Relaxed structures: Cu2ZnBr4

Hydrostatic pressure was applied to Cu2ZnBr4. The atoms and the lattice relaxed at each pressure.

Cu2ZnBr4 (P-42m), relaxed in PBEsol+D3(BJ)-ATM (our DFT code):
{"group": "P-42m", "cell": {"a": 5.494, "c": 5.369}, "sites": [["Br", "4n", 0.2384, 0.2384, 0.7394], ["Cu", "2e", 0, 0.5, 0], ["Zn", "1b", 0.5, 0.5, 0.5]]}

Cu2ZnBr4 (P-42m), relaxed in HISS (our DFT code):
{"group": "P-42m", "cell": {"a": 5.73, "c": 5.529}, "sites": [["Br", "4n", 0.251, 0.251, 0.7426], ["Cu", "2e", 0, 0.5, 0], ["Zn", "1b", 0.5, 0.5, 0.5]]}

Cu2ZnBr4 (P-42m), relaxed in AM05 (SIESTA):
{"group": "P-42m", "cell": {"a": 5.676, "c": 5.472}, "sites": [["Br", "4n", 0.2438, 0.2438, 0.743], ["Cu", "2e", 0, 0.5, 0], ["Zn", "1b", 0.5, 0.5, 0.5]]}

Cu2ZnBr4 (P-42m), at 1.5 GPa, relaxed in HSE06 (our DFT code):
{"group": "P-42m", "cell": {"a": 5.64, "c": 5.486}, "sites": [["Br", "4n", 0.2447, 0.2447, 0.7396], ["Cu", "2e", 0, 0.5, 0], ["Zn", "1b", 0.5, 0.5, 0.5]]}

Cu2ZnBr4 (P-42m), at 1.5 GPa, relaxed in PBEsol (VASP):
{"group": "P-42m", "cell": {"a": 5.498, "c": 5.38}, "sites": [["Br", "4n", 0.2384, 0.2384, 0.7394], ["Cu", "2e", 0, 0.5, 0], ["Zn", "1b", 0.5, 0.5, 0.5]]}

Cu2ZnBr4 (P-42m), at 1.5 GPa, relaxed in r2SCAN (our DFT code):
{"group": "P-42m", "cell": {"a": 5.563, "c": 5.445}, "sites": [["Br", "4n", 0.2418, 0.2418, 0.7399], ["Cu", "2e", 0, 0.5, 0], ["Zn", "1b", 0.5, 0.5, 0.5]]}

Cu2ZnBr4 (P-42m), at 1.5 GPa, relaxed in PBEsol+D3(BJ)-ATM (our DFT code):
{"group": "P-42m", "cell": {"a": 5.419, "c": 5.307}, "sites": [["Br", "4n", 0.2343, 0.2343, 0.7357], ["Cu", "2e", 0, 0.5, 0], ["Zn", "1b", 0.5, 0.5, 0.5]]}

Cu2ZnBr4 (P-42m), at 1.5 GPa, relaxed in HISS (our DFT code):
{"group": "P-42m", "cell": {"a": 5.609, "c": 5.464}, "sites": [["Br", "4n", 0.2445, 0.2445, 0.738], ["Cu", "2e", 0, 0.5, 0], ["Zn", "1b", 0.5, 0.5, 0.5]]}

Cu2ZnBr4 (P-42m), at 1.5 GPa, relaxed in AM05 (SIESTA):
{"group": "P-42m", "cell": {"a": 5.568, "c": 5.403}, "sites": [["Br", "4n", 0.2378, 0.2378, 0.7379], ["Cu", "2e", 0, 0.5, 0], ["Zn", "1b", 0.5, 0.5, 0.5]]}

Cu2ZnBr4 (P-42m), at 3 GPa, relaxed in HSE06 (our DFT code):
{"group": "P-42m", "cell": {"a": 5.546, "c": 5.431}, "sites": [["Br", "4n", 0.2399, 0.2399, 0.7361], ["Cu", "2e", 0, 0.5, 0], ["Zn", "1b", 0.5, 0.5, 0.5]]}

Cu2ZnBr4 (P-42m), at 3 GPa, relaxed in PBEsol (VASP):
{"group": "P-42m", "cell": {"a": 5.43, "c": 5.316}, "sites": [["Br", "4n", 0.2345, 0.2345, 0.7359], ["Cu", "2e", 0, 0.5, 0], ["Zn", "1b", 0.5, 0.5, 0.5]]}

Cu2ZnBr4 (P-42m), at 3 GPa, relaxed in r2SCAN (our DFT code):
{"group": "P-42m", "cell": {"a": 5.487, "c": 5.392}, "sites": [["Br", "4n", 0.238, 0.238, 0.7369], ["Cu", "2e", 0, 0.5, 0], ["Zn", "1b", 0.5, 0.5, 0.5]]}

Cu2ZnBr4 (P-42m), at 3 GPa, relaxed in PBEsol+D3(BJ)-ATM (our DFT code):
{"group": "P-42m", "cell": {"a": 5.36, "c": 5.255}, "sites": [["Br", "4n", 0.2312, 0.2312, 0.733], ["Cu", "2e", 0, 0.5, 0], ["Zn", "1b", 0.5, 0.5, 0.5]]}

Cu2ZnBr4 (P-42m), at 3 GPa, relaxed in HISS (our DFT code):
{"group": "P-42m", "cell": {"a": 5.517, "c": 5.415}, "sites": [["Br", "4n", 0.2399, 0.2399, 0.7347], ["Cu", "2e", 0, 0.5, 0], ["Zn", "1b", 0.5, 0.5, 0.5]]}

Cu2ZnBr4 (P-42m), at 3 GPa, relaxed in AM05 (SIESTA):
{"group": "P-42m", "cell": {"a": 5.485, "c": 5.351}, "sites": [["Br", "4n", 0.2336, 0.2336, 0.7344], ["Cu", "2e", 0, 0.5, 0], ["Zn", "1b", 0.5, 0.5, 0.5]]}

Cu2ZnBr4 (P-42m), at 4.5 GPa, relaxed in HSE06 (our DFT code):
{"group": "P-42m", "cell": {"a": 5.473, "c": 5.382}, "sites": [["Br", "4n", 0.2363, 0.2363, 0.7335], ["Cu", "2e", 0, 0.5, 0], ["Zn", "1b", 0.5, 0.5, 0.5]]}

Cu2ZnBr4 (P-42m), at 4.5 GPa, relaxed in PBEsol (VASP):
{"group": "P-42m", "cell": {"a": 5.373, "c": 5.266}, "sites": [["Br", "4n", 0.2314, 0.2314, 0.7332], ["Cu", "2e", 0, 0.5, 0], ["Zn", "1b", 0.5, 0.5, 0.5]]}

Cu2ZnBr4 (P-42m), at 4.5 GPa, relaxed in r2SCAN (our DFT code):
{"group": "P-42m", "cell": {"a": 5.426, "c": 5.345}, "sites": [["Br", "4n", 0.235, 0.235, 0.7346], ["Cu", "2e", 0, 0.5, 0], ["Zn", "1b", 0.5, 0.5, 0.5]]}

Cu2ZnBr4 (P-42m), at 4.5 GPa, relaxed in PBEsol+D3(BJ)-ATM (our DFT code):
{"group": "P-42m", "cell": {"a": 5.311, "c": 5.211}, "sites": [["Br", "4n", 0.2288, 0.2288, 0.7308], ["Cu", "2e", 0, 0.5, 0], ["Zn", "1b", 0.5, 0.5, 0.5]]}

Cu2ZnBr4 (P-42m), at 4.5 GPa, relaxed in HISS (our DFT code):
{"group": "P-42m", "cell": {"a": 5.443, "c": 5.377}, "sites": [["Br", "4n", 0.2364, 0.2364, 0.7323], ["Cu", "2e", 0, 0.5, 0], ["Zn", "1b", 0.5, 0.5, 0.5]]}

Cu2ZnBr4 (P-42m), at 4.5 GPa, relaxed in AM05 (SIESTA):
{"group": "P-42m", "cell": {"a": 5.427, "c": 5.291}, "sites": [["Br", "4n", 0.2306, 0.2306, 0.7317], ["Cu", "2e", 0, 0.5, 0], ["Zn", "1b", 0.5, 0.5, 0.5]]}
